Relaxed structures: CH on PtSe2

In the stack, the two sheets are strained by up to about 3% to share a cell.

The stack (C18H18Pt4Se8), relaxed in r2SCAN+rVV10:
48
Lattice="7.478 0 0 -3.739 6.4762 0 0 0 22.0946" pbc="T T F"
Se 0 2.159 7.026
Se 3.739 2.159 7.026
Se -1.869 5.396 7.026
Se 1.869 5.397 7.026
Pt 0 0 8.326
Pt 3.739 0 8.327
Pt -1.869 3.238 8.328
Pt 1.869 3.238 8.327
Se 1.869 1.079 9.627
Se 5.609 1.078 9.626
Se 0.001 4.318 9.628
Se 3.738 4.319 9.626
H 0.31 1.609 12.418
H 2.804 1.61 12.42
H 5.295 1.61 12.423
H -0.937 3.767 12.42
H 1.557 3.767 12.418
H 4.05 3.767 12.423
H -2.183 5.926 12.418
H 0.31 5.927 12.418
H 2.803 5.927 12.418
C 0.31 1.609 13.526
C 2.803 1.61 13.527
C 5.295 1.61 13.529
C -0.937 3.768 13.527
C 1.556 3.768 13.526
C 4.049 3.767 13.529
C -2.183 5.926 13.526
C 0.31 5.927 13.526
C 2.803 5.926 13.526
C 0.31 0.17 13.99
C 2.803 0.17 13.99
C 5.295 0.17 13.991
C -0.936 2.329 13.992
C 1.556 2.329 13.99
C 4.049 2.329 13.993
C -2.183 4.487 13.992
C 0.31 4.488 13.99
C 2.803 4.487 13.991
H 0.31 0.17 15.097
H 2.803 0.17 15.097
H 5.295 0.169 15.098
H -0.936 2.329 15.099
H 1.556 2.329 15.097
H 4.049 2.329 15.1
H -2.182 4.488 15.099
H 0.31 4.488 15.097
H 2.802 4.488 15.098
